Relaxed structures from a DFT study of interstitial H in amorphous Ga-Zn oxide (Ga:Zn = 1:1)

They can include metastable forms and reference structures, such as a clean host or a free molecule. Learned potentials proposed many of the starting structures, and made any amorphous part.

A periodic cell (Ga36HO90Zn36, charge +1), relaxed in HSE06:
163
Lattice="12.613 0 0 0 12.613 0 0 0 12.613" pbc="T T T"
O 4.55 8.725 0.039
O 11.973 10.608 0.012
O 10.389 0.675 0.11
O 2.573 10.457 0.227
Zn 6.101 6.957 0.382
O 12.597 7.435 0.531
O 8.622 10.95 0.613
O 6.438 1.183 0.794
Zn 6.723 3.101 0.858
O 0.857 3.146 1.067
Zn 9.057 5.256 1.119
O 6.979 8.634 1.052
O 3.866 0.129 1.235
Zn 3.857 2.111 1.277
O 8.485 3.485 1.339
O 11.106 5.101 1.276
Zn 8.939 8.688 1.326
Zn 0.192 1.352 1.426
Zn 9.431 1.854 1.374
Ga 3.446 9.242 1.481
Ga 4.369 5.273 1.709
Ga 11.97 11.014 1.789
O 0.765 12.213 1.819
Ga 5.616 12.552 1.922
O 5.145 3.572 1.962
O 5.762 6.364 2.244
Ga 0.442 7.89 2.236
O 11.23 2.068 2.358
O 2.751 5.222 2.431
O 8.762 6.745 2.377
O 2.264 8.187 2.443
Ga 8.759 11.488 2.385
Ga 1.817 3.718 2.516
Zn 2.514 12.096 2.483
Ga 11.461 3.854 2.568
O 8.703 0.732 2.85
O 12.351 9.517 2.814
O 6.823 11.485 2.77
O 10.636 11.705 2.778
O 2.667 2.11 2.912
Zn 6.574 9.553 2.863
O 4.588 9.694 2.862
O 8.798 9.663 3.022
Ga 7.157 6.766 3.383
O 5.245 0.949 3.54
Zn 10.393 6.411 3.499
O 12.329 6.74 3.504
O 0.387 3.998 3.64
Zn 10.549 0.789 3.687
Zn 5.909 3.806 3.743
O 10.252 4.413 3.895
Zn 7.176 0.854 4.032
O 2.882 11.364 4.181
Ga 3.843 1.869 4.292
Zn 2.438 7.763 4.352
O 6.967 8.31 4.398
O 6.947 5.338 4.529
Ga 12.273 10.05 4.618
Ga 4.204 10.203 4.616
Zn 8.513 4.084 4.668
Ga 0.518 5.543 4.682
Ga 8.954 8.993 4.74
O 7.224 2.69 4.763
O 9.569 7.254 5.023
O 4.456 3.448 5.059
O 0.05 11.804 5.086
O 2.167 6.057 5.174
O 0.865 8.866 5.342
O 10.589 9.885 5.252
O 10.414 1.655 5.462
Zn 10.893 3.548 5.672
O 3.542 8.762 5.681
Zn 1.859 12.077 5.658
O 7.684 0.012 5.756
O 3.011 1.079 5.775
O 5.566 10.63 5.755
Zn 3.289 4.765 6.043
O 12.205 4.869 6.12
H 3.88 0.904 6.29
Zn 6.003 2.695 6.318
Zn 11.813 0.299 6.393
Zn 6.405 5.695 6.384
Zn 6.579 8.941 6.387
O 8.356 9.708 6.404
Ga 9.049 0.917 6.527
O 9.281 4.558 6.515
Ga 9.306 6.428 6.62
Ga 1.967 9.275 6.702
Ga 6.201 12.065 6.681
O 5.222 1.049 6.893
Ga 9.956 10.437 6.889
O 7.637 6.972 7.131
O 4.571 5.829 7.216
O 0.353 1.394 7.34
O 2.097 10.979 7.302
O 10.154 12.216 7.277
O 2.472 3.719 7.437
Zn 2.186 1.838 7.537
O 6.527 4.08 7.517
Zn 4.077 7.67 7.571
Ga 11.96 5.346 7.85
O 10.769 6.761 7.759
O 8.568 1.792 8.029
Zn 8.392 3.719 8.109
O 5.661 8.636 8.136
O 2.265 8.214 8.158
O 11.024 9.809 8.22
O 6.02 11.918 8.534
O 3.083 0.559 8.736
O 11.247 3.889 8.703
Ga 5.094 4.697 8.708
Ga 4.902 0.867 8.824
O 0.839 5.817 8.816
Zn 12.297 2.193 8.905
Zn 7.097 7.459 8.972
Ga 10.735 8.169 8.959
Ga 2.005 4.351 9.06
Ga 2.368 11.515 9.066
O 4.817 2.826 9.17
Zn 5.554 10.21 9.329
Zn 9.22 0.646 9.412
Ga 1.187 7.52 9.491
O 9.021 7.881 9.648
Zn 11.635 11.23 9.562
O 6.257 5.8 9.712
O 11.158 0.781 9.787
O 3.496 5.028 9.908
O 1.234 2.958 9.963
O 8.745 4.214 9.998
O 12.204 8.22 10.086
O 0.879 11.286 10.1
O 3.72 10.695 10.166
Ga 10.554 4.215 10.396
O 9.907 11.01 10.459
O 6.803 9.417 10.687
O 5.021 0.82 10.829
Zn 8.751 9.507 10.782
Ga 7.23 4.793 10.896
O 2.357 7.532 10.9
O 8.161 0.353 11.007
Ga 4.636 2.715 10.987
O 10.973 5.836 11.163
Zn 3.144 9.204 11.296
Zn 9.341 6.864 11.355
Ga 11.533 1.377 11.485
Ga 2.952 5.881 11.5
O 11.445 3.175 11.567
O 6.202 3.466 11.615
Ga 6.555 0.348 11.778
Ga 1.357 3.021 11.844
O 1.3 5.044 11.887
O 0.657 1.067 12.032
Zn 11.738 8.8 11.994
Zn 3.905 11.807 12.007
Ga 9.448 11.919 11.976
Zn 0.952 11.611 12.075
O 3.257 2.816 12.168
O 7.795 5.977 12.217
O 9.799 8.497 12.257
Ga 6.191 9.665 12.39
Ga 12.258 5.697 12.53
O 5.772 11.421 12.544
O 4.406 5.869 12.582

A periodic cell (Ga36HO90Zn36, charge +1), relaxed in r2SCAN:
163
Lattice="12.613 0 0 0 12.613 0 0 0 12.613" pbc="T T T"
O 4.436 8.68 0.032
O 11.838 10.693 0.057
O 2.556 10.53 0.181
Zn 6.138 6.861 0.395
O 8.546 11.318 0.448
O 12.54 7.473 0.559
O 6.688 1.038 0.842
Zn 6.786 2.997 0.819
O 6.982 8.591 0.977
O 0.861 3.154 1.111
Zn 9.093 5.185 1.107
O 3.958 0.169 1.21
Zn 3.892 2.149 1.279
O 11.123 5.099 1.321
Zn 0.199 1.354 1.418
Zn 9.427 1.766 1.405
O 8.52 3.426 1.387
Zn 8.93 8.467 1.371
Ga 3.386 9.321 1.469
Ga 4.405 5.207 1.719
O 0.859 12.219 1.773
Ga 12.116 11.014 1.907
O 5.238 3.516 1.958
Ga 5.632 12.581 2.004
O 11.231 2.014 2.349
O 5.782 6.331 2.262
Ga 0.444 7.858 2.267
O 8.775 6.694 2.379
O 2.256 8.189 2.438
Ga 8.717 11.477 2.383
O 2.809 5.143 2.496
O 10.624 11.777 2.535
Ga 1.865 3.634 2.582
Ga 11.493 3.808 2.583
Zn 2.597 12.332 2.553
O 6.825 11.399 2.717
Zn 6.513 9.483 2.771
O 8.706 0.688 2.945
O 2.752 2.024 2.893
O 12.349 9.49 2.86
O 8.848 9.649 2.924
O 4.564 9.696 2.852
Ga 7.166 6.718 3.413
Zn 10.417 6.35 3.526
O 12.346 6.701 3.519
O 5.274 0.9 3.632
Zn 10.577 0.73 3.721
O 0.413 3.946 3.678
Zn 5.929 3.75 3.772
O 10.281 4.37 3.913
Zn 7.195 0.872 4.127
O 2.796 11.313 4.135
Zn 2.462 7.757 4.343
O 6.986 8.324 4.348
Ga 3.834 1.783 4.452
O 6.97 5.31 4.568
Ga 4.176 10.24 4.608
Zn 8.552 4.051 4.704
Ga 0.557 5.51 4.702
Ga 8.916 8.982 4.692
Ga 12.257 10.003 4.688
O 7.246 2.686 4.849
O 9.56 7.247 5.003
O 12.558 11.801 5.026
O 4.477 3.433 5.078
O 2.196 6.066 5.194
O 10.522 9.934 5.191
O 0.821 8.798 5.381
O 10.399 1.633 5.46
O 2.608 1.184 5.581
Zn 1.795 12.113 5.603
Zn 10.941 3.499 5.717
O 3.522 8.784 5.676
O 5.535 10.677 5.756
O 7.689 12.595 5.816
Zn 3.312 4.741 6.043
O 12.201 4.879 6.128
Zn 11.826 0.309 6.415
Zn 5.992 2.733 6.404
Zn 6.421 5.697 6.42
Zn 6.535 8.988 6.372
O 8.328 9.685 6.377
O 9.312 4.557 6.535
Ga 9.038 0.939 6.569
Ga 9.302 6.431 6.624
Ga 1.949 9.28 6.708
Ga 6.129 12.137 6.706
Ga 9.908 10.456 6.855
O 5.215 1.117 6.96
O 4.582 5.825 7.216
O 7.645 6.99 7.159
O 0.269 1.537 7.28
Zn 2.196 1.832 7.329
O 1.93 10.996 7.28
O 10.145 12.214 7.333
O 2.437 3.741 7.429
O 6.557 4.114 7.588
Zn 4.048 7.642 7.561
O 10.77 6.788 7.759
Ga 11.966 5.369 7.855
O 8.661 1.8 8.104
Zn 8.424 3.714 8.133
O 5.624 8.637 8.092
O 2.273 8.237 8.18
O 11.027 9.826 8.163
O 6 11.927 8.573
O 2.959 0.588 8.673
O 11.251 3.93 8.737
Ga 4.771 0.919 8.833
Ga 5.084 4.736 8.761
O 0.826 5.841 8.844
Zn 12.363 2.261 8.909
Ga 10.733 8.201 8.944
Zn 7.07 7.507 8.992
Ga 2.322 11.534 9.032
Ga 2.025 4.365 9.062
O 4.751 2.905 9.216
Zn 5.462 10.201 9.265
Zn 9.376 0.524 9.408
Ga 1.19 7.534 9.508
Zn 11.688 11.232 9.457
O 9.029 7.958 9.664
O 11.264 0.791 9.765
O 6.244 5.861 9.769
H 7.051 12.529 9.841
O 3.463 5.18 9.878
O 1.235 3.018 10.025
O 8.753 4.272 10.005
O 12.199 8.281 10.086
O 3.688 10.686 10.09
O 0.871 11.265 10.144
Ga 10.553 4.296 10.414
O 7.757 0.165 10.493
O 9.975 11.052 10.482
O 6.762 9.337 10.599
Zn 8.685 9.626 10.706
O 4.861 0.793 10.786
Ga 7.233 4.809 10.905
Ga 4.69 2.626 11.035
O 2.288 7.583 10.972
O 10.952 5.921 11.214
Zn 3.064 9.283 11.273
Zn 9.319 6.97 11.377
Ga 11.529 1.476 11.452
Ga 2.967 5.939 11.522
O 11.425 3.265 11.619
O 6.228 3.473 11.643
Ga 1.405 3.091 11.892
Zn 4.054 11.986 11.879
O 1.314 5.092 11.956
Zn 11.73 8.765 11.964
O 0.628 1.092 12.053
Zn 1.054 11.709 12.085
O 3.289 2.898 12.211
O 7.846 5.976 12.245
Ga 10.191 11.526 12.245
Ga 7.22 12.425 12.21
O 9.766 8.664 12.277
Ga 6.063 9.507 12.294
O 10.23 0.737 12.514
O 5.795 11.285 12.508
Ga 12.254 5.703 12.562
O 4.433 5.845 12.6

A periodic cell (Ga36HO90Zn36, charge +1), relaxed in HSE06:
163
Lattice="12.613 0 0 0 12.613 0 0 0 12.613" pbc="T T T"
O 4.426 8.693 0.035
O 11.832 10.688 0.073
O 2.54 10.527 0.203
Zn 6.157 6.844 0.4
O 8.553 11.321 0.451
O 12.54 7.467 0.566
O 6.685 1.032 0.836
Zn 6.783 2.991 0.81
O 6.969 8.588 0.973
O 0.872 3.15 1.1
Zn 9.096 5.176 1.11
O 3.967 0.166 1.211
Zn 3.891 2.148 1.281
O 11.129 5.092 1.32
Zn 0.197 1.359 1.414
Zn 9.428 1.765 1.401
O 8.519 3.42 1.364
Zn 8.913 8.465 1.375
Ga 3.38 9.314 1.475
Ga 4.408 5.206 1.705
O 0.843 12.225 1.791
Ga 12.108 11.018 1.919
O 5.24 3.521 1.95
Ga 5.636 12.594 2.01
O 11.229 2.022 2.347
O 5.79 6.315 2.26
Ga 0.442 7.862 2.27
O 8.772 6.688 2.38
O 2.248 8.19 2.443
Ga 8.712 11.476 2.383
O 2.815 5.138 2.475
O 10.617 11.775 2.544
Zn 2.593 12.315 2.535
Ga 1.861 3.644 2.571
Ga 11.486 3.811 2.587
O 6.819 11.399 2.704
Zn 6.504 9.485 2.768
O 8.697 0.683 2.94
O 2.75 2.04 2.889
O 12.358 9.495 2.865
O 4.555 9.682 2.859
O 8.848 9.653 2.926
Ga 7.165 6.718 3.413
Zn 10.412 6.348 3.535
O 12.342 6.706 3.52
O 5.274 0.914 3.627
Zn 10.562 0.744 3.71
O 0.411 3.958 3.663
Zn 5.914 3.76 3.773
O 10.274 4.367 3.912
Zn 7.197 0.884 4.134
O 2.818 11.324 4.131
O 6.989 8.324 4.336
Ga 3.826 1.789 4.441
Zn 2.465 7.755 4.351
O 6.961 5.32 4.57
Ga 4.179 10.24 4.609
Zn 8.538 4.067 4.717
Ga 0.553 5.513 4.695
Ga 8.916 8.978 4.686
Ga 12.266 9.993 4.693
O 7.236 2.698 4.84
O 9.55 7.244 5.005
O 12.572 11.781 5.044
O 4.468 3.432 5.075
O 2.197 6.051 5.171
O 10.535 9.903 5.195
O 0.832 8.799 5.39
O 10.396 1.632 5.46
O 2.615 1.181 5.576
Zn 1.812 12.104 5.601
Zn 10.934 3.508 5.714
O 3.526 8.789 5.675
O 7.678 0.001 5.828
O 5.53 10.691 5.758
Zn 3.307 4.743 6.055
O 12.203 4.885 6.123
Zn 11.829 0.314 6.403
Zn 5.98 2.735 6.393
Zn 6.427 5.698 6.43
Zn 6.539 9.018 6.373
O 8.335 9.694 6.359
O 9.313 4.563 6.536
Ga 9.048 0.925 6.573
Ga 9.308 6.435 6.626
Ga 1.96 9.278 6.712
Ga 6.123 12.146 6.714
Ga 9.918 10.446 6.845
O 5.217 1.12 6.974
O 4.585 5.825 7.224
O 7.655 6.987 7.163
O 0.271 1.524 7.292
Zn 2.193 1.833 7.32
O 1.952 10.988 7.286
O 10.154 12.201 7.31
O 2.432 3.744 7.439
O 6.553 4.109 7.585
Zn 4.054 7.643 7.573
Ga 11.973 5.374 7.848
O 10.776 6.79 7.755
O 8.675 1.799 8.095
Zn 8.417 3.709 8.132
O 5.63 8.643 8.089
O 2.27 8.226 8.174
O 11.012 9.823 8.17
O 5.997 11.931 8.576
O 2.96 0.586 8.674
O 11.261 3.942 8.736
Ga 4.765 0.922 8.834
Ga 5.086 4.736 8.761
O 0.829 5.841 8.839
Zn 12.358 2.262 8.91
Ga 10.737 8.198 8.943
Zn 7.07 7.504 8.988
Ga 2.321 11.538 9.035
Ga 2.026 4.365 9.069
O 4.75 2.914 9.217
Zn 5.464 10.205 9.273
Zn 9.362 0.555 9.428
Ga 1.191 7.53 9.505
Zn 11.677 11.238 9.458
O 9.038 7.954 9.665
O 11.251 0.797 9.772
O 6.252 5.85 9.765
O 3.461 5.18 9.882
H 7.049 12.527 9.852
O 1.229 3.027 10.034
O 8.76 4.268 10.003
O 12.2 8.273 10.083
O 3.682 10.688 10.097
O 0.867 11.268 10.137
Ga 10.558 4.296 10.408
O 7.751 0.161 10.502
O 9.976 11.044 10.497
O 6.762 9.335 10.607
Zn 8.689 9.614 10.714
O 4.863 0.805 10.776
Ga 7.242 4.803 10.899
Ga 4.694 2.633 11.028
O 2.291 7.585 10.961
O 10.957 5.911 11.221
Zn 3.051 9.293 11.29
Zn 9.327 6.964 11.37
Ga 11.532 1.475 11.454
Ga 2.967 5.946 11.519
O 11.414 3.258 11.608
O 6.231 3.476 11.635
Ga 1.418 3.095 11.891
Zn 4.075 11.994 11.873
O 1.319 5.096 11.962
Zn 11.724 8.755 11.971
O 0.622 1.083 12.055
Zn 1.035 11.697 12.083
O 3.296 2.89 12.205
O 7.855 5.968 12.236
Ga 7.226 12.415 12.219
O 9.762 8.651 12.284
Ga 6.053 9.502 12.293
Ga 10.195 11.524 12.251
O 10.24 0.73 12.517
O 5.803 11.28 12.494
Ga 12.258 5.7 12.566
O 4.43 5.858 12.597

A periodic cell (Ga36HO90Zn36, charge +1), relaxed in r2SCAN:
163
Lattice="12.613 0 0 0 12.613 0 0 0 12.613" pbc="T T T"
O 4.514 8.733 0.044
O 11.825 10.708 0.077
O 2.533 10.475 0.201
Zn 6.093 6.949 0.391
O 12.587 7.48 0.546
O 8.67 10.967 0.593
O 6.657 1.124 0.749
Zn 6.754 3.09 0.836
O 6.987 8.628 1.028
O 0.838 3.156 1.109
Zn 9.061 5.25 1.115
O 3.923 0.176 1.194
Zn 9.359 1.779 1.345
Zn 3.877 2.154 1.289
O 11.108 5.131 1.303
Zn 8.944 8.667 1.335
Zn 0.185 1.352 1.434
O 8.508 3.475 1.352
Ga 3.421 9.287 1.491
Ga 4.379 5.256 1.733
O 0.856 12.217 1.778
O 5.195 3.556 1.945
Ga 12.088 11.028 1.932
Ga 5.669 12.562 1.888
O 11.193 2.037 2.302
O 5.759 6.374 2.258
Ga 0.46 7.862 2.266
O 8.768 6.749 2.371
Ga 8.743 11.477 2.386
Ga 11.471 3.824 2.548
O 2.771 5.165 2.481
O 2.277 8.172 2.454
Ga 1.842 3.647 2.575
Zn 2.595 12.318 2.566
O 6.828 11.449 2.748
O 10.649 11.77 2.689
Zn 6.562 9.522 2.846
O 8.689 0.715 2.888
O 2.722 2.036 2.894
O 12.366 9.491 2.864
O 4.595 9.685 2.862
O 8.818 9.656 3.023
Ga 7.164 6.742 3.395
O 5.263 0.939 3.529
Zn 10.402 6.38 3.494
O 12.339 6.713 3.517
Zn 10.532 0.803 3.702
Zn 5.923 3.745 3.747
O 0.384 3.951 3.665
O 10.269 4.387 3.893
Zn 7.164 0.836 4.071
O 2.815 11.304 4.144
Ga 3.84 1.778 4.42
Zn 2.458 7.745 4.366
O 6.969 8.305 4.402
O 6.959 5.308 4.533
Ga 4.189 10.221 4.609
Zn 8.538 4.059 4.668
Ga 0.537 5.511 4.694
Ga 8.932 8.965 4.746
Ga 12.272 9.987 4.697
O 7.253 2.669 4.801
O 9.568 7.226 5.018
O 4.478 3.429 5.061
O 12.606 11.76 5.086
O 2.183 6.045 5.193
O 10.556 9.879 5.25
O 0.852 8.792 5.394
O 10.422 1.641 5.467
O 2.665 1.167 5.601
Zn 1.827 12.108 5.624
Zn 10.914 3.525 5.689
O 3.543 8.766 5.688
O 5.551 10.652 5.755
O 7.7 12.591 5.774
Zn 3.305 4.724 6.031
O 12.2 4.87 6.132
Zn 6.01 2.724 6.348
Zn 11.828 0.294 6.412
Zn 6.415 5.686 6.384
Zn 6.546 8.956 6.38
O 8.338 9.679 6.425
Ga 9.038 0.938 6.544
O 9.295 4.54 6.524
Ga 9.306 6.411 6.63
Ga 1.974 9.286 6.721
Ga 6.153 12.116 6.67
O 5.252 1.102 6.924
Ga 9.928 10.444 6.888
O 7.639 6.966 7.143
O 4.577 5.818 7.205
O 0.337 1.412 7.348
O 2.023 10.996 7.309
O 10.134 12.215 7.334
Zn 2.235 1.801 7.351
O 2.474 3.712 7.438
O 6.548 4.097 7.558
Zn 4.068 7.644 7.552
O 10.764 6.766 7.782
Ga 11.967 5.353 7.863
O 8.654 1.791 8.082
Zn 8.415 3.7 8.128
O 5.642 8.63 8.12
O 2.291 8.233 8.188
O 11.041 9.818 8.2
O 5.991 11.917 8.553
O 11.257 3.903 8.732
Ga 5.093 4.717 8.725
O 3.02 0.596 8.758
Ga 4.825 0.927 8.78
O 0.846 5.826 8.832
Zn 12.362 2.228 8.91
Zn 7.094 7.478 8.973
Ga 10.729 8.187 8.966
Ga 2.02 4.339 9.059
Ga 2.346 11.537 9.066
O 4.789 2.852 9.196
Zn 5.476 10.183 9.301
Zn 9.401 0.494 9.369
Ga 1.196 7.526 9.501
Zn 11.699 11.22 9.499
H 7.117 12.405 9.6
O 6.238 5.841 9.739
O 9.008 7.949 9.659
O 11.267 0.77 9.77
O 3.489 5.07 9.912
O 1.232 2.992 10.016
O 8.745 4.255 10.005
O 12.211 8.26 10.095
O 3.709 10.704 10.158
O 0.892 11.257 10.165
O 7.719 0.102 10.347
Ga 10.551 4.263 10.411
O 9.975 11.051 10.484
O 6.77 9.418 10.653
Zn 8.697 9.62 10.734
O 4.964 0.812 10.871
Ga 7.223 4.816 10.9
O 2.329 7.549 10.942
Ga 4.622 2.709 11.012
O 10.955 5.897 11.184
Zn 3.115 9.227 11.29
Zn 9.31 6.931 11.369
Ga 11.487 1.431 11.472
Ga 2.954 5.898 11.519
O 11.427 3.228 11.61
O 6.213 3.459 11.612
Ga 6.57 0.285 11.747
Ga 1.341 3.074 11.885
O 1.292 5.078 11.934
Zn 11.746 8.782 11.977
Zn 3.901 11.855 11.974
O 0.597 1.077 12.065
Zn 0.996 11.683 12.116
O 3.245 2.866 12.199
O 7.797 5.997 12.232
O 9.806 8.585 12.245
Ga 10.104 11.494 12.269
Ga 6.159 9.638 12.368
O 10.169 0.706 12.515
Ga 12.244 5.726 12.548
O 4.412 5.864 12.603
O 5.767 11.4 12.551

A periodic cell (Ga36HO90Zn36, charge +1), relaxed in HSE06:
163
Lattice="12.613 0 0 0 12.613 0 0 0 12.613" pbc="T T T"
O 4.5 8.747 0.046
O 11.825 10.7 0.092
O 2.53 10.485 0.212
Zn 6.119 6.93 0.397
O 12.586 7.472 0.554
O 8.689 10.952 0.605
O 6.649 1.12 0.737
Zn 6.754 3.084 0.827
O 6.973 8.629 1.02
O 0.852 3.151 1.101
Zn 9.066 5.242 1.12
O 3.936 0.173 1.204
Zn 9.364 1.778 1.343
Zn 3.882 2.153 1.294
O 8.508 3.468 1.334
O 11.115 5.121 1.304
Zn 8.927 8.681 1.33
Zn 0.183 1.357 1.43
Ga 3.418 9.284 1.496
Ga 4.384 5.256 1.721
O 0.843 12.222 1.793
O 5.201 3.562 1.939
Ga 12.085 11.031 1.942
Ga 5.675 12.577 1.896
O 11.195 2.044 2.303
O 5.767 6.361 2.257
Ga 0.456 7.866 2.269
O 8.764 6.742 2.374
Ga 8.742 11.473 2.389
O 2.779 5.16 2.462
O 2.268 8.18 2.455
Ga 1.84 3.655 2.567
Ga 11.465 3.826 2.556
Zn 2.589 12.313 2.556
O 6.824 11.45 2.735
O 10.645 11.765 2.7
Zn 6.556 9.524 2.842
O 8.685 0.707 2.882
O 2.724 2.052 2.892
O 12.374 9.496 2.87
O 4.587 9.677 2.869
O 8.815 9.658 3.029
Ga 7.165 6.743 3.398
O 5.266 0.954 3.528
Zn 10.397 6.378 3.502
O 12.337 6.718 3.517
Zn 10.523 0.81 3.692
O 0.384 3.962 3.652
Zn 5.911 3.755 3.751
O 10.264 4.383 3.895
Zn 7.171 0.85 4.078
O 2.832 11.313 4.141
Ga 3.834 1.784 4.414
Zn 2.457 7.747 4.373
O 6.969 8.305 4.393
O 6.952 5.317 4.537
Ga 4.19 10.222 4.61
Zn 8.527 4.074 4.682
Ga 0.534 5.514 4.688
Ga 8.933 8.961 4.743
Ga 12.278 9.982 4.703
O 7.245 2.681 4.796
O 9.56 7.225 5.021
O 4.47 3.429 5.06
O 0.002 11.746 5.102
O 2.184 6.033 5.17
O 10.567 9.855 5.254
O 0.86 8.795 5.401
O 10.417 1.638 5.465
O 2.667 1.165 5.594
Zn 1.84 12.098 5.623
Zn 10.911 3.53 5.689
O 3.544 8.774 5.688
O 5.545 10.667 5.756
O 7.689 12.609 5.789
Zn 3.3 4.728 6.043
O 12.203 4.875 6.127
Zn 5.999 2.725 6.341
Zn 11.831 0.303 6.403
Zn 6.421 5.684 6.397
Zn 6.549 8.983 6.375
O 8.345 9.685 6.41
Ga 9.048 0.926 6.548
O 9.298 4.545 6.526
Ga 9.313 6.413 6.632
Ga 1.981 9.284 6.724
Ga 6.144 12.126 6.676
O 5.25 1.106 6.935
Ga 9.937 10.437 6.879
O 7.651 6.959 7.147
O 4.58 5.816 7.214
Zn 2.227 1.804 7.339
O 2.035 10.988 7.315
O 10.142 12.204 7.316
O 0.33 1.419 7.351
O 2.47 3.716 7.448
O 6.544 4.09 7.559
Zn 4.071 7.643 7.561
O 10.77 6.767 7.778
Ga 11.974 5.356 7.857
O 8.669 1.789 8.076
Zn 8.411 3.695 8.126
O 5.646 8.633 8.112
O 2.285 8.22 8.18
O 11.027 9.816 8.204
O 5.984 11.923 8.555
O 11.267 3.915 8.733
Ga 5.094 4.714 8.727
O 3.017 0.593 8.754
Ga 4.816 0.93 8.782
O 0.848 5.823 8.829
Zn 12.36 2.229 8.916
Zn 7.093 7.475 8.965
Ga 10.732 8.184 8.962
Ga 2.021 4.339 9.067
Ga 2.344 11.539 9.067
O 4.785 2.857 9.2
Zn 5.477 10.186 9.301
Zn 9.39 0.514 9.383
Ga 1.196 7.52 9.497
Zn 11.689 11.225 9.496
H 7.11 12.405 9.601
O 6.245 5.832 9.735
O 9.016 7.946 9.657
O 11.256 0.776 9.778
O 3.487 5.072 9.916
O 1.227 3 10.027
O 8.751 4.254 10.002
O 12.212 8.252 10.088
O 3.7 10.699 10.156
O 0.887 11.26 10.157
O 7.707 0.101 10.344
Ga 10.555 4.265 10.406
O 9.975 11.048 10.498
O 6.768 9.417 10.655
Zn 8.699 9.611 10.737
O 4.965 0.819 10.864
Ga 7.232 4.811 10.894
O 2.328 7.548 10.934
Ga 4.629 2.71 11.011
O 10.96 5.887 11.194
Zn 3.101 9.232 11.3
Zn 9.319 6.928 11.36
Ga 11.487 1.431 11.476
Ga 2.955 5.904 11.517
O 11.41 3.22 11.602
O 6.215 3.463 11.604
Ga 6.558 0.283 11.74
Ga 1.359 3.074 11.887
O 1.299 5.079 11.941
Zn 11.741 8.767 11.98
Zn 3.907 11.845 11.985
O 0.591 1.073 12.066
Zn 0.975 11.675 12.111
O 3.255 2.858 12.196
O 7.809 5.987 12.223
O 9.804 8.576 12.245
Ga 10.111 11.487 12.277
Ga 6.143 9.633 12.361
O 10.183 0.694 12.522
O 5.771 11.396 12.533
Ga 12.25 5.719 12.553
O 4.411 5.877 12.6
